Relaxed structures: PtSeTe on HfNBr

In the stack, the two sheets are strained by up to about 3% to share a cell.

The stack (Br26Hf26N26Pt12Se12Te12), relaxed in r2SCAN+rVV10:
114
Lattice="13.1345 0 0 -6.5673 11.3748 0 0 0 27.0053" pbc="T T F"
Br 2.02 0.582 7.025
Br 11.62 1.458 7.025
Br 8.083 2.333 7.025
Br 4.546 3.208 7.025
Br 1.012 4.082 7.025
Br -2.525 4.957 7.025
Br 7.073 5.834 7.025
Br 3.537 6.709 7.025
Br 0 7.583 7.025
Br -3.538 8.457 7.025
Br 6.062 9.334 7.025
Br 2.526 10.21 7.025
Br -1.011 11.083 7.025
Hf 0 0 8.983
Hf 9.598 0.875 8.984
Hf 6.062 1.75 8.984
Hf 2.526 2.626 8.984
Hf -1.01 3.501 8.984
Hf 8.588 4.374 8.984
Hf 5.052 5.25 8.984
Hf 1.515 6.125 8.985
Hf -2.02 7 8.984
Hf 7.578 7.874 8.983
Hf 4.04 8.749 8.983
Hf 0.505 9.625 8.984
Hf -3.03 10.5 8.983
N 7.577 0.292 9.404
N 4.041 1.167 9.404
N 0.505 2.042 9.404
N 10.104 2.916 9.404
N 6.568 3.792 9.404
N 3.032 4.668 9.404
N -0.505 5.542 9.405
N 9.094 6.415 9.404
N 5.557 7.292 9.404
N 2.02 8.166 9.405
N -1.515 9.041 9.405
N -5.051 9.916 9.403
N 4.546 10.791 9.403
N -0.001 0.001 11.119
N 9.596 0.874 11.122
N 6.062 1.751 11.123
N 2.526 2.627 11.121
N -1.012 3.501 11.122
N 8.589 4.373 11.122
N 5.053 5.25 11.122
N 1.515 6.124 11.124
N -2.02 7 11.123
N 7.58 7.873 11.12
N 4.04 8.748 11.121
N 0.505 9.625 11.123
N -3.029 10.501 11.12
Hf 7.577 0.292 11.54
Hf 4.041 1.167 11.538
Hf 0.505 2.042 11.537
Hf 10.103 2.916 11.539
Hf 6.568 3.792 11.539
Hf 3.032 4.667 11.54
Hf -0.505 5.542 11.542
Hf 9.094 6.416 11.539
Hf 5.557 7.291 11.537
Hf 2.021 8.166 11.541
Hf -1.515 9.042 11.54
Hf -5.051 9.917 11.535
Hf 4.546 10.791 11.536
Br 2.014 0.589 13.492
Br 11.612 1.452 13.498
Br 8.082 2.332 13.511
Br 4.544 3.211 13.508
Br 1.003 4.084 13.508
Br -2.524 4.96 13.51
Br 7.08 5.834 13.504
Br 3.54 6.703 13.508
Br 0.002 7.585 13.513
Br -3.53 8.466 13.497
Br 6.067 9.328 13.489
Br 2.527 10.2 13.505
Br -1.012 11.088 13.507
Te 5.784 2.064 17.25
Te 9.066 3.963 17.25
Te -0.783 5.856 17.249
Te 2.503 0.166 17.262
Te 9.067 0.173 17.252
Te -0.779 2.07 17.259
Te 2.501 3.963 17.252
Te 5.778 5.858 17.253
Te -4.071 7.749 17.26
Te 2.496 7.756 17.252
Te -0.785 9.644 17.252
Te 5.78 9.652 17.266
Pt 0.311 0.172 18.703
Pt 6.877 0.169 18.695
Pt 3.595 2.066 18.697
Pt 10.16 2.067 18.696
Pt 0.312 3.964 18.699
Pt 6.876 3.962 18.694
Pt -2.972 5.855 18.697
Pt 3.592 5.859 18.698
Pt 0.308 7.751 18.697
Pt 6.875 7.751 18.7
Pt -2.973 9.646 18.701
Pt 3.59 9.651 18.7
Se 4.69 0.17 20.027
Se 11.254 0.172 20.028
Se 1.407 2.069 20.028
Se 7.971 2.066 20.024
Se -1.878 3.961 20.027
Se 4.688 3.963 20.026
Se 1.405 5.859 20.029
Se 7.972 5.855 20.027
Se -1.878 7.75 20.028
Se 4.685 7.754 20.028
Se -5.163 9.647 20.029
Se 1.401 9.648 20.027
